Relaxed point defects in SiC6P2H18Cl4 (P21/c)

Each is one defect in a periodic cell, named by the atoms that it adds and removes. Nearby atoms may have rearranged, and its site needn't be the most stable one. Unless it was free, the lattice is the bulk crystal's, which may come from another functional.

N in place of one C atom (C23Cl16H72NP8Si4, charge +1), relaxed in r2SCAN+rVV10:
124
Lattice="6.4669 -8.184 0.0126 6.4669 8.184 0.0126 -2.6906 0 12.6888" pbc="T T T"
Si 6.486 0.017 0.049
H 3.181 1.956 0.253
H 9.531 2.102 0.372
C 2.325 2.622 0.377
H 4.626 -2.932 0.548
C 8.633 2.714 0.486
H 4.692 5.335 0.542
H 5.583 -4.999 0.615
H 5.47 3.191 0.893
H 2.596 3.479 1.004
Cl 11.195 0.148 1.125
H 8.855 3.622 1.057
P 7.424 -6.436 1.162
Cl 7.418 6.634 1.209
P 7.35 1.776 1.339
Cl 7.425 -1.533 1.372
Cl 4.687 0.01 1.354
C 6.172 -5.186 1.514
H 6.667 -4.263 1.834
C 6.076 2.975 1.774
H 6.559 3.889 2.134
H 5.518 -5.552 2.307
H 5.445 2.564 2.565
H 2.402 0.556 2.651
H 8.95 0.65 2.734
H 9.694 -2.069 2.78
C 1.538 1.212 2.768
H 3.242 -2.235 2.893
C 8.055 1.251 2.913
H 4.248 4.651 2.897
H 4.307 -3.663 3.023
H 0.731 0.674 3.271
H 7.312 0.647 3.442
H 1.815 2.093 3.356
C 3.488 5.257 3.396
C 3.532 -3.081 3.527
H 8.304 2.13 3.515
H 9.069 -3.537 3.594
H 2.665 -3.715 3.723
H 6.04 6.609 3.668
H 6.118 -1.677 3.857
H 11.417 -0.238 4.124
H 4.956 -0.376 4.204
C 5.435 7.034 4.472
C 5.457 -1.257 4.618
P 4.165 5.847 4.956
Cl 6.869 -4.238 5.115
P 4.201 -2.464 5.079
Cl 4.161 2.527 5.06
Cl 6.861 4.182 5.102
H 9.092 -0.499 5.156
Cl 4.217 -5.872 5.325
H 2.643 -0.668 5.299
H 6.074 7.252 5.329
H 6.035 -0.98 5.502
C 9.32 -1.382 5.762
H 8.431 -2.006 5.878
C 2.907 -1.534 5.917
H 6.849 1.204 5.898
H 2.029 -2.161 6.085
H 0.502 0.977 6.09
Si 5.015 4.151 6.333
Si 5.125 -4.124 6.429
H 8.097 2.146 6.737
H 9.654 -1.08 6.758
H 3.295 -1.193 6.881
C 7.211 1.524 6.878
H 1.776 1.908 6.906
C 0.869 1.311 7.064
H 4.104 0.967 7.266
H 4.139 -6.952 7.488
H 7.448 0.645 7.49
Cl 3.198 4.154 7.614
Cl 5.87 5.866 7.645
Cl 6.06 -2.565 7.683
H 1.087 0.456 7.713
P 5.914 2.469 7.705
P 6.126 -5.786 7.823
Cl 3.411 -4.212 7.838
C 4.672 1.243 8.156
N 4.816 -6.962 8.27
H -1.284 0.266 8.389
H 5.184 0.368 8.568
H 4.004 1.649 8.918
H 7.455 3.702 9.069
H 4.318 -6.695 9.151
H 2.05 -2.108 9.236
H 8.284 -2.135 9.232
H 9.376 -0.741 9.16
H 1.183 3.456 9.245
H 3.124 -0.679 9.306
C 6.609 3.04 9.263
C 6.729 -5.294 9.429
C 2.333 -1.229 9.822
C 8.624 -1.247 9.77
H 5.84 3.59 9.809
H 5.989 -4.641 9.899
H 6.932 2.178 9.856
H 1.468 -0.579 9.963
H 7.786 -0.573 9.959
H 0.477 2.021 10.046
H 4.74 5.564 10.05
H 4.867 -2.576 10.262
H 3.632 4.278 10.602
H 3.759 -3.89 10.754
C 4.14 5.204 10.889
Cl 3.047 -6.58 11.089
C 4.235 -2.956 11.067
Cl -0.803 -0.097 11.206
P 2.907 6.442 11.319
P 2.955 -1.74 11.434
Cl 5.583 0.012 11.409
Cl 2.851 1.581 11.413
H 1.397 -3.551 11.645
H 1.388 4.639 11.704
H 4.781 5.028 11.754
H 4.837 -3.119 11.962
H 5.777 -5.205 12.099
C 1.62 -2.652 12.23
C 8.091 -2.615 12.246
H 5.575 2.984 12.182
H 0.733 -2.019 12.307
H 7.2 -1.989 12.34
Si -2.611 -0.002 12.548

N in place of one C atom (C23Cl16H72NP8Si4, charge -1), loosely relaxed in r2SCAN+rVV10:
124
Lattice="6.4669 -8.184 0.0126 6.4669 8.184 0.0126 -2.6906 0 12.6888" pbc="T T T"
Si 6.422 0.074 0.012
H 2.883 2.18 0.022
C 8.414 -5.456 0.162
H 9.528 2.07 0.364
H 5.415 -4.978 0.465
H 4.522 -2.855 0.528
C 8.649 2.71 0.467
H 4.576 5.309 0.541
H 8.63 -4.491 0.639
H 5.419 3.199 0.846
H 8.894 3.606 1.048
P 7.284 -6.382 1.28
Cl 7.314 -1.494 1.342
Cl 4.625 0.147 1.311
Cl 11.008 0.08 1.265
P 7.325 1.816 1.3
Cl 7.326 6.655 1.323
C 5.928 -5.146 1.416
C 6.071 3.046 1.707
H 6.38 -4.209 1.761
H 6.566 3.985 1.976
H 5.211 -5.482 2.167
H 5.48 2.687 2.552
H 8.866 0.661 2.732
H 9.798 -2.001 2.835
C 7.983 1.283 2.89
H 4.372 4.739 2.89
H 4.326 -3.406 2.994
H 3.214 -2.002 3.07
H 2.966 0.528 3.233
H 1.411 0.235 3.372
H 7.212 0.706 3.408
C 3.605 5.307 3.42
H 8.244 2.16 3.489
H 9.2 -3.514 3.596
C 3.555 -2.904 3.586
H 2.716 -3.582 3.737
H 6.145 6.685 3.744
H 6.126 -1.56 3.914
N 2.23 0.463 3.938
H 2.078 1.435 4.208
H 11.53 -0.183 4.262
H 4.965 -0.295 4.403
C 5.542 7.07 4.569
C 5.501 -1.191 4.731
Cl 6.959 -4.2 5.006
Cl 4.312 2.552 5.024
P 4.28 5.857 4.996
Cl 4.224 -5.745 5.059
Cl 6.989 4.166 5.076
P 4.275 -2.44 5.17
H 9.177 -0.531 5.243
H -0.281 -0.933 5.418
H 6.122 -0.965 5.598
H 2.709 -0.719 5.56
C 9.414 -1.427 5.827
H 8.535 -2.072 5.912
H 0.648 0.987 5.935
H 7.031 1.167 5.892
C 3.031 -1.596 6.143
H 2.186 -2.261 6.323
Si 5.16 4.134 6.331
Si 5.209 -4.212 6.363
H 9.731 -1.139 6.83
H 1.819 2.012 6.783
H 8.24 2.115 6.785
C 0.958 1.353 6.914
C 7.357 1.481 6.887
H 3.478 -1.321 7.1
H 4.188 0.93 7.155
H 10.669 0.86 7.178
H 1.226 0.5 7.547
H 7.591 0.601 7.495
Cl 3.347 4.088 7.624
P 6.068 -5.931 7.692
Cl 6.162 -2.629 7.678
P 6.015 2.398 7.669
Cl 6.045 5.71 7.665
Cl 3.453 -4.258 7.775
C 4.806 -7.163 8.059
C 4.761 1.159 8.054
H -1.174 0.09 8.347
H 5.258 0.257 8.425
H 4.095 1.543 8.83
H 4.174 -6.808 8.875
H 1.111 3.408 9.14
H 7.505 3.578 9.128
H 8.428 -2.185 9.242
H 1.943 -2.015 9.205
H 9.417 -0.698 9.241
C 6.668 -5.363 9.29
H 2.95 -0.543 9.301
C 6.624 2.949 9.269
H 5.9 -4.741 9.753
C 8.665 -1.269 9.791
C 2.184 -1.134 9.809
H 5.836 3.528 9.755
H 7.767 -0.661 9.911
H 0.398 1.959 9.921
H 6.885 2.085 9.887
H 1.29 -0.526 9.956
H 4.697 -2.54 10.179
H 4.742 5.613 10.178
H 3.573 -3.825 10.695
H 3.637 4.321 10.724
C 4.074 -2.901 11.001
C 4.133 5.254 11.009
Cl 9.173 1.561 11.154
Cl -0.947 -0.031 11.256
P 2.831 -1.662 11.405
Cl 5.521 0.011 11.375
Cl 2.852 1.652 11.352
P 2.871 6.49 11.397
H 1.233 -3.426 11.636
H 1.337 4.658 11.657
H 5.278 -5.281 11.868
H 4.693 -3.091 11.876
H 4.761 5.098 11.885
C 8.022 -2.614 12.236
C 1.492 -2.541 12.229
H 5.613 3.001 12.162
H 7.128 -1.991 12.317
H 0.625 -1.885 12.337
Si 3.704 -8.053 12.645

N in place of one C atom (C23Cl16H72NP8Si4, atomic moments summing to 0.6 μB), relaxed in r2SCAN+rVV10:
124
Lattice="6.4669 -8.184 0.0126 6.4669 8.184 0.0126 -2.6906 0 12.6888" pbc="T T T"
H 3.063 2 0.324
H 9.534 2.043 0.41
C 2.176 2.632 0.42
H 4.655 -2.967 0.479
C 8.643 2.667 0.508
H 4.627 5.23 0.648
H 5.432 -5.079 0.788
H 5.438 3.126 0.882
H 8.877 -4.649 1.007
H 8.866 3.568 1.091
P 7.331 -6.453 1.277
Cl 7.381 -1.577 1.323
Cl 4.658 0.012 1.301
Cl 11.115 0.057 1.306
P 7.335 1.739 1.332
Cl 7.34 6.593 1.366
C 6.063 -5.23 1.664
C 6.065 2.946 1.756
H 6.55 -4.292 1.949
H 6.549 3.874 2.075
H 5.457 -5.589 2.499
H 5.454 2.559 2.574
H 2.419 0.61 2.709
H 8.891 0.58 2.747
H 3.262 -2.034 2.834
H 4.347 -3.45 2.919
H 9.861 -1.955 2.855
C 1.538 1.235 2.859
C 8.012 1.207 2.913
H 4.439 4.784 2.948
C 3.567 -2.891 3.442
H 7.25 0.629 3.442
H 0.775 0.67 3.399
H 1.802 2.128 3.434
C 3.651 5.354 3.447
H 8.285 2.084 3.509
H 2.712 -3.544 3.626
H 9.239 -3.463 3.595
H 6.073 -1.436 3.739
H 6.206 6.738 3.934
H 4.94 -0.156 4.247
H 11.483 -0.162 4.287
C 5.46 -1.065 4.563
C 5.512 7.135 4.678
Cl 6.937 -3.956 4.898
P 4.24 -2.315 5.01
Cl 4.208 2.571 5.046
Cl 6.922 4.164 5.041
Cl 4.267 -5.664 5.069
P 4.265 5.888 5.051
H 2.641 -0.549 5.255
H 9.177 -0.487 5.306
H 6.089 -0.857 5.429
H -0.412 -0.792 5.576
H 6.98 1.205 5.828
H 0.624 1.26 5.797
H 8.484 -2.044 5.878
C 2.919 -1.424 5.852
C 9.376 -1.412 5.857
H 2.054 -2.075 5.997
Si 5.196 -4.008 6.31
Si 5.13 4.139 6.358
H 8.213 2.116 6.723
H 3.285 -1.1 6.829
C 0.94 1.521 6.809
C 7.325 1.486 6.825
H 1.876 2.085 6.753
H 9.65 -1.181 6.888
H 4.114 1.012 7.22
H 1.083 0.607 7.396
H 7.554 0.582 7.402
P 6.113 -5.669 7.59
Cl 6.081 -2.364 7.594
H 10.396 0.781 7.61
Cl 3.42 -4.093 7.677
P 6.016 2.4 7.664
Cl 3.352 4.137 7.679
Cl 6.076 5.714 7.688
C 4.753 1.185 8.087
N 4.633 -7.538 8.317
H -1.483 -0.312 8.307
H 5.244 0.252 8.384
H 4.153 1.559 8.919
H 7.594 3.535 9.073
H 4.265 -7.282 9.232
C 6.691 -5.226 9.24
H 2.02 -2.057 9.166
C 6.706 2.923 9.244
H 1.168 3.509 9.169
H 9.298 -0.836 9.268
H 3.028 -0.589 9.273
H 8.212 -2.24 9.379
H 5.933 -4.604 9.721
C 2.265 -1.184 9.779
H 0.371 2.046 9.814
H 6.966 2.04 9.836
H 5.955 3.51 9.777
C 8.56 -1.34 9.894
H 1.374 -0.573 9.936
H 7.716 -0.673 10.077
H 4.833 -2.526 10.152
H 4.715 5.546 10.185
H 3.724 -3.849 10.593
H 3.63 4.233 10.716
C 4.202 -2.93 10.947
C 4.114 5.168 11.015
Cl 2.897 -6.665 11.302
P 2.923 -1.729 11.364
Cl -0.888 -0.114 11.393
Cl 5.577 0.003 11.398
Cl 2.853 1.587 11.386
P 2.852 6.381 11.445
H 1.393 -3.561 11.58
H 4.807 -3.133 11.831
H 1.337 4.564 11.788
H 4.754 4.998 11.882
H 5.607 -5.276 12.123
C 1.617 -2.669 12.176
H 5.611 2.948 12.198
H 0.724 -2.051 12.287
C 8.04 -2.703 12.352
H 7.149 -2.076 12.449
Si 3.774 0.004 12.697
Si 3.766 8.146 12.696

N in place of one C atom (C23Cl16H72NP8Si4, atomic moments summing to 0.6 μB), loosely relaxed in HSE06:
124
Lattice="6.4669 -8.184 0.0126 6.4669 8.184 0.0126 -2.6906 0 12.6888" pbc="T T T"
Si 6.447 0.009 0.013
H 3.023 1.991 0.245
H 9.486 2.058 0.307
C 2.151 2.618 0.42
C 8.601 2.677 0.446
H 4.67 -2.983 0.526
H 4.659 5.194 0.479
H 5.419 -5.094 0.898
H 5.48 3.17 0.868
H 8.842 3.573 1.022
H 8.881 -4.733 1.087
P 7.297 -6.526 1.208
Cl 11.085 0.018 1.237
Cl 7.326 6.606 1.25
Cl 7.342 -1.556 1.319
Cl 4.642 0.044 1.319
P 7.332 1.748 1.313
C 6.076 -5.31 1.743
C 6.077 2.957 1.752
H 6.583 -4.4 2.066
H 6.565 3.867 2.107
H 5.44 2.557 2.539
H 5.481 -5.703 2.566
H 8.943 0.62 2.667
H 4.255 -3.451 2.924
H 3.232 -1.996 2.9
H 9.679 -2.006 2.89
C 8.066 1.231 2.87
H 4.248 4.731 2.903
H 2.882 0.916 3.12
H 7.337 0.647 3.43
N 1.944 1.201 3.378
C 3.524 -2.87 3.485
H 8.356 2.108 3.452
C 3.516 5.31 3.465
H 1.39 0.389 3.617
H 2.649 -3.485 3.686
H 9.114 -3.493 3.691
H 6.131 6.643 3.735
H 6.173 -1.575 3.825
H 1.977 1.865 4.144
H 5.053 -0.255 4.23
H 11.497 -0.221 4.207
C 5.516 7.049 4.538
C 5.53 -1.163 4.602
P 4.261 -2.36 5.042
Cl 4.305 2.539 5.023
P 4.259 5.849 5.008
Cl 4.224 -5.656 5.058
Cl 6.918 -4.094 5.054
Cl 6.941 4.169 5.078
H 9.226 -0.494 5.312
H -0.334 -0.928 5.397
H 2.788 -0.502 5.36
H 6.117 -0.942 5.49
H 0.402 1.112 5.844
C 3.004 -1.417 5.916
C 9.458 -1.396 5.882
H 6.902 1.137 5.851
H 2.104 -2.019 6.035
H 8.568 -2.012 6.011
Si 5.121 -4.112 6.337
Si 5.154 4.143 6.344
H 8.167 2.09 6.648
H 1.682 2.028 6.673
C 0.795 1.41 6.814
C 7.293 1.462 6.814
H 3.388 -1.162 6.902
H 9.839 -1.123 6.865
H 4.185 0.942 7.182
H 10.619 0.93 7.202
H 1.037 0.522 7.401
H 7.562 0.593 7.418
Cl 3.344 -4.106 7.646
Cl 6.037 -2.526 7.648
Cl 3.344 4.087 7.584
Cl 6.005 5.715 7.646
P 5.985 -5.83 7.672
P 6.011 2.398 7.655
C 4.72 -7.029 8.09
C 4.749 1.184 8.08
H -1.27 0.251 8.46
H 5.232 0.287 8.473
H 4.079 1.592 8.834
H 4.058 -6.62 8.852
H 1.129 3.481 9.016
H 7.576 3.553 9.031
C 6.713 -5.308 9.229
H 8.324 -2.122 9.186
H 9.353 -0.669 9.24
C 6.711 2.922 9.222
H 1.872 -2.086 9.253
H 2.905 -0.635 9.285
H 5.983 -4.718 9.781
C 8.607 -1.252 9.778
C 2.162 -1.21 9.836
H 0.526 2.001 9.806
H 7.015 2.053 9.807
H 5.962 3.489 9.774
H 1.287 -0.592 10.027
H 7.733 -0.632 9.969
H 4.724 5.58 10.096
H 4.799 -2.534 10.226
H 3.652 -3.845 10.602
H 3.624 4.275 10.595
C 4.107 5.202 10.909
C 4.135 -2.944 10.985
Cl -0.962 -0.056 11.285
Cl 9.238 1.537 11.278
P 2.846 6.412 11.329
P 2.872 -1.73 11.406
Cl 5.519 -0.019 11.402
Cl 2.845 1.568 11.406
H 1.286 4.625 11.619
H 1.311 -3.52 11.651
H 4.723 5.024 11.787
H 4.702 -3.175 11.884
H 5.57 -5.182 12.164
C 8.035 -2.681 12.215
H 5.524 2.962 12.157
C 1.584 -2.653 12.255
H 0.716 -2.018 12.425
H 7.172 -2.039 12.383
Si 10.181 -0.009 12.598

One C vacancy (C23Cl16H72P8Si4, charge +2), relaxed in r2SCAN+rVV10:
123
Lattice="6.4669 -8.184 0.0126 6.4669 8.184 0.0126 -2.6906 0 12.6888" pbc="T T T"
Si 6.438 7.716 0.098
H 4.353 4.887 0.21
H 4.778 -2.778 0.399
P 6.61 -6.365 0.544
C 8.217 -5.579 0.456
H 9.615 2.052 0.522
H 8.088 -4.508 0.64
C 8.771 2.735 0.628
H 5.346 3.085 1.029
Cl 10.979 -0.325 1.102
Cl 7.189 -1.365 1.25
H 2.367 2.172 1.24
H 9.037 3.582 1.271
P 7.386 1.847 1.37
Cl 1.054 -1.521 1.479
C 6.144 3.093 1.769
H 6.629 4.073 1.794
H 4.755 -5.8 1.979
C 5.84 -5.752 2.037
Cl 4.162 0.506 2.105
H 6.178 -4.728 2.221
H 8.87 0.588 2.782
H 5.739 2.892 2.763
H 6.159 -6.368 2.883
H 9.503 -2.06 2.942
C 7.992 1.219 2.939
H 4.263 4.828 2.854
H 4.428 -3.405 3.003
H 3.41 -1.935 2.975
H 4.212 1.299 3.157
H 7.204 0.632 3.417
C 3.66 -2.839 3.536
H 1.605 0.657 3.548
C 3.461 5.262 3.455
H 9.153 -3.67 3.646
H 8.253 2.069 3.58
H 2.774 -3.462 3.674
H 6.035 6.72 3.848
H 6.163 -1.465 3.913
H 1.618 1.31 3.909
H 11.291 -0.203 4.257
C 5.351 7.093 4.61
H 5.166 -0.177 4.661
C 5.617 -1.161 4.809
Cl 4.2 2.448 4.934
Cl 4.145 -5.666 5.043
Cl 6.911 -4.152 5.023
Cl 6.893 4.212 4.988
P 4.145 5.82 5.025
P 4.312 -2.362 5.147
H 8.999 -0.628 5.322
H 2.778 -0.539 5.401
H 5.919 7.347 5.506
H 6.3 -1.128 5.657
H 6.992 1.187 5.698
H 0.487 1.066 5.8
C 9.288 -1.511 5.904
H 8.434 -2.179 6.038
H 2.099 -2.074 6.04
C 2.994 -1.451 5.968
Si 5.129 4.141 6.323
Si 5.145 -4.156 6.374
H 8.232 2.132 6.557
C 7.359 1.487 6.681
H 1.721 1.959 6.711
C 0.827 1.335 6.801
H 9.654 -1.199 6.884
H 3.326 -1.191 6.975
H 4.178 0.941 7.126
H 10.587 0.852 7.126
H 7.624 0.596 7.261
H 1.046 0.425 7.37
P 6.053 2.37 7.543
P 5.986 -5.928 7.635
Cl 3.319 3.977 7.591
Cl 3.352 -4.157 7.71
Cl 6.132 -2.636 7.73
Cl 5.978 5.7 7.652
C 4.702 -7.135 8.015
C 4.82 1.13 7.987
H 5.327 0.205 8.284
H -1.294 0.125 8.354
H 4.044 -6.727 8.785
H 4.213 1.509 8.812
H 7.521 3.668 8.928
H 8.451 -1.984 9.079
H 1.973 -1.831 9.13
C 6.77 2.899 9.112
H 1.077 3.35 9.074
C 6.646 -5.438 9.241
H 2.937 -0.329 9.164
H 9.7 -0.724 9.299
H 7.232 2.034 9.597
C 2.227 -0.943 9.721
H 5.892 -4.846 9.767
C 8.834 -1.208 9.753
H 0.427 1.85 9.806
H 5.98 3.297 9.753
H 8.046 -0.474 9.943
H 1.325 -0.362 9.924
H 3.716 -3.488 10.218
H 4.944 -2.229 10.15
H 4.851 5.432 10.17
H 3.697 4.108 10.469
C 4.201 -2.7 10.8
C 4.158 5.002 10.898
H 1.215 4.488 11.21
P 2.974 -1.478 11.266
Cl -1.16 -0.105 11.277
Cl 5.759 0.264 11.276
P 2.869 6.193 11.274
H 1.159 -3.002 11.572
Cl 2.746 1.663 11.575
Cl 2.836 -5.67 11.674
H 4.685 -3.111 11.686
H 4.687 4.751 11.82
C 7.911 -2.885 11.923
H 7.059 -2.206 12.005
C 1.666 -2.275 12.216
H -0.461 2.42 12.171
H 5.811 3.093 12.322
H 0.938 -1.526 12.539
Si 4.064 0.193 12.48

One C vacancy (C23Cl16H72P8Si4, charge +1, atomic moments summing to 0.8 μB), relaxed in r2SCAN+rVV10:
123
Lattice="6.4669 -8.184 0.0126 6.4669 8.184 0.0126 -2.6906 0 12.6888" pbc="T T T"
Si 6.443 8.159 0.035
H 3.054 2.03 0.342
H 9.562 1.996 0.402
H 4.608 -2.939 0.528
C 8.685 2.639 0.501
C 2.163 2.651 0.457
H 4.571 5.234 0.55
H 5.537 3.228 0.814
H 5.472 -5.008 0.888
H 8.865 -4.633 1.049
H 8.93 3.532 1.087
P 7.338 -6.452 1.326
Cl 7.38 -1.563 1.319
Cl 4.673 0.035 1.325
P 7.351 1.749 1.321
Cl 7.371 6.598 1.346
Cl 11.129 -0.007 1.37
C 6.104 2.988 1.714
C 6.079 -5.239 1.765
H 6.578 -4.334 2.128
H 6.605 3.884 2.095
H 5.432 2.597 2.48
H 5.445 -5.645 2.556
H 2.424 0.553 2.715
H 3.385 -2.085 2.799
H 8.873 0.585 2.772
H 4.401 -3.551 2.91
H 9.773 -1.977 2.914
C 1.573 1.214 2.885
C 7.993 1.214 2.917
H 4.373 4.776 2.94
C 3.636 -2.956 3.414
H 7.218 0.644 3.434
H 1.893 2.1 3.443
H 0.807 0.688 3.46
H 8.257 2.095 3.512
C 3.603 5.328 3.484
H 2.746 -3.568 3.574
H 9.205 -3.502 3.661
H 6.245 -1.631 3.85
H 6.208 6.701 3.928
H 5.104 -0.305 4.19
H 11.488 -0.2 4.294
C 5.572 -1.206 4.598
C 5.523 7.096 4.681
P 4.279 -2.394 4.998
Cl 4.374 2.533 4.968
Cl 4.182 -5.702 5.111
H 2.742 -0.588 5.115
Cl 6.986 4.162 5.122
P 4.271 5.857 5.07
Cl 6.923 -4.185 5.18
H 9.173 -0.536 5.342
H 6.131 -0.964 5.504
H -0.392 -0.827 5.574
C 2.96 -1.444 5.759
H 1.639 1.06 5.789
H 2.069 -2.061 5.882
C 9.407 -1.441 5.914
H 6.984 1.131 5.867
H 8.524 -2.079 5.996
H 2.177 1.541 5.974
Si 5.068 -4.093 6.388
Si 5.144 4.1 6.374
H 3.283 -1.091 6.741
H 8.209 2.061 6.756
H 9.737 -1.166 6.919
C 7.324 1.429 6.861
H 0.367 1.681 7.091
H 4.148 0.914 7.165
H 10.451 0.963 7.345
H 7.558 0.538 7.455
Cl 3.234 -4.048 7.644
Cl 3.289 3.991 7.575
Cl 5.969 -2.511 7.692
P 6.004 2.339 7.684
Cl 5.976 5.658 7.728
P 5.841 -5.792 7.786
C 4.733 1.12 8.062
C 4.602 -7.026 8.209
H 5.221 0.205 8.412
H -1.358 0.243 8.517
H 4.08 1.505 8.848
H 3.983 -6.652 9.027
H 1.05 3.488 9.093
H 7.522 3.503 9.138
H 1.92 -2.074 9.22
H 8.416 -2.125 9.241
C 6.618 -5.276 9.325
H 9.446 -0.669 9.308
H 2.979 -0.639 9.269
C 6.647 2.866 9.279
C 2.208 -1.195 9.807
C 8.678 -1.242 9.833
H 5.868 3.425 9.802
H 5.91 -4.653 9.877
H 0.408 2.026 9.908
H 6.916 1.981 9.867
H 1.339 -0.553 9.965
H 7.795 -0.618 9.982
H 4.775 -2.567 10.191
H 4.782 5.588 10.225
H 3.63 -3.866 10.621
H 3.632 4.287 10.633
C 4.129 -2.959 10.979
C 4.127 5.19 11.003
P 2.876 -1.731 11.39
Cl -0.927 -0.037 11.393
Cl 5.559 -0.017 11.383
Cl 9.282 1.547 11.438
Cl 2.859 1.581 11.388
P 2.871 6.416 11.412
H 1.317 -3.531 11.639
H 1.31 4.617 11.659
H 4.722 -3.181 11.868
H 4.713 4.961 11.895
H 5.577 -5.249 12.168
C 1.564 -2.64 12.227
H 5.662 2.934 12.192
C 8.013 -2.668 12.251
H 0.681 -2.008 12.345
H 7.13 -2.032 12.344
Si 3.771 0.009 12.698

One C vacancy (C23Cl16H72P8Si4, charge +3, atomic moments summing to 0.6 μB), relaxed in r2SCAN+rVV10:
123
Lattice="6.4669 -8.184 0.0126 6.4669 8.184 0.0126 -2.6906 0 12.6888" pbc="T T T"
Si 6.466 -8.159 0.03
Si 6.567 0.296 0.155
H 3.11 2.001 0.204
H 4.493 -3.017 0.443
H 9.613 2.134 0.408
C 2.268 2.649 0.454
C 8.75 2.797 0.524
H 4.571 5.323 0.616
H 5.634 -4.948 0.914
H 5.599 3.35 0.86
Cl 4.693 0.003 1.149
H 2.599 3.468 1.104
H 9.026 3.7 1.077
P 7.442 -6.459 1.313
Cl 7.369 -1.41 1.285
Cl 7.375 6.602 1.317
Cl 11.158 0.124 1.377
P 7.446 1.957 1.418
C 6.229 -5.209 1.792
C 6.143 3.133 1.782
H 6.757 -4.324 2.166
H 6.586 4.054 2.175
H 5.461 2.697 2.518
H 5.571 -5.613 2.564
H 2.453 0.395 2.641
H 4.445 -3.487 2.718
H 3.413 -2.024 2.719
H 8.925 0.652 2.76
C 1.699 1.156 2.849
H 4.421 4.806 2.842
H 9.86 -1.925 2.859
C 8.098 1.335 2.966
C 3.698 -2.921 3.28
H 2.816 -3.543 3.445
H 2.165 2.006 3.357
C 3.658 5.351 3.401
H 9.245 -3.466 3.545
H 0.914 0.73 3.48
H 7.302 0.808 3.498
H 8.447 2.175 3.57
H 6.36 -1.588 3.755
H 6.226 6.708 3.844
H 5.159 -0.311 4.057
H 11.539 -0.199 4.299
C 5.655 -1.188 4.489
C 5.576 7.08 4.643
P 4.399 -2.418 4.851
Cl 4.116 -5.587 5.036
P 4.326 5.832 4.999
Cl 4.178 2.614 5.085
Cl 7.125 4.067 5.061
Cl 7.189 -4.577 5.238
H 2.685 -0.811 5.204
H 6.175 -0.918 5.408
H 9.208 -0.613 5.386
H -0.299 -0.886 5.521
C 3.101 -1.626 5.808
H 8.558 -2.199 5.887
C 9.441 -1.555 5.898
H 6.864 1.046 5.938
H 2.307 -2.341 6.041
Si 5.349 -4.139 6.076
Si 5.366 4.087 6.177
H 1.566 1.023 6.619
H 3.524 -1.228 6.731
H 8.108 1.998 6.764
H 9.724 -1.364 6.935
C 7.218 1.387 6.915
H 2.075 3.662 7.048
H 10.434 0.749 7.114
H 4.1 0.868 7.083
H -0.745 0.53 7.325
H 1.569 0.824 7.341
Cl 5.935 -2.569 7.522
H 7.448 0.524 7.55
P 5.894 2.338 7.69
Cl 5.85 5.583 7.695
C 4.807 -7.231 7.763
P 5.034 -5.471 7.958
C 4.607 1.124 8.013
Cl 2.793 3.998 8.072
Cl 3.209 -4.743 8.416
H 5.1 0.242 8.436
H 3.892 1.517 8.737
H 4.652 -7.649 8.765
H 1.832 -2.133 9.023
H 0.598 2.402 9.082
H 2.98 -0.765 9.201
H 7.165 3.681 9.241
H 9.294 -0.643 9.299
C 6.433 2.877 9.319
C 6.115 -5.306 9.37
H 8.1 -1.971 9.382
H 6.302 -4.268 9.635
C 2.162 -1.313 9.675
C 8.525 -1.115 9.915
H 1.318 -0.647 9.874
H 6.86 2.029 9.864
H 5.555 3.251 9.854
H 4.699 -2.772 10.15
H 7.748 -0.382 10.136
H 4.604 5.598 10.139
H 5.672 -5.88 10.193
H 3.484 4.325 10.735
H 3.795 -4.095 10.993
C 4.15 -3.058 11.049
C 4.011 5.25 10.987
P 2.735 -1.99 11.221
Cl -0.916 -0.07 11.329
Cl 5.378 -0.058 11.349
Cl 2.901 -6.541 11.403
Cl 2.863 1.612 11.413
P 2.799 6.506 11.446
H 1.191 -3.725 11.612
H 7.7 -3.457 11.76
H 4.669 5.075 11.841
H 4.789 -2.937 11.926
C 1.433 -2.787 12.13
H 5.63 -5.116 12.237
H 0.558 -2.133 12.195
H 5.678 3.077 12.227
C 7.969 -2.565 12.337
H 7.099 -1.92 12.48
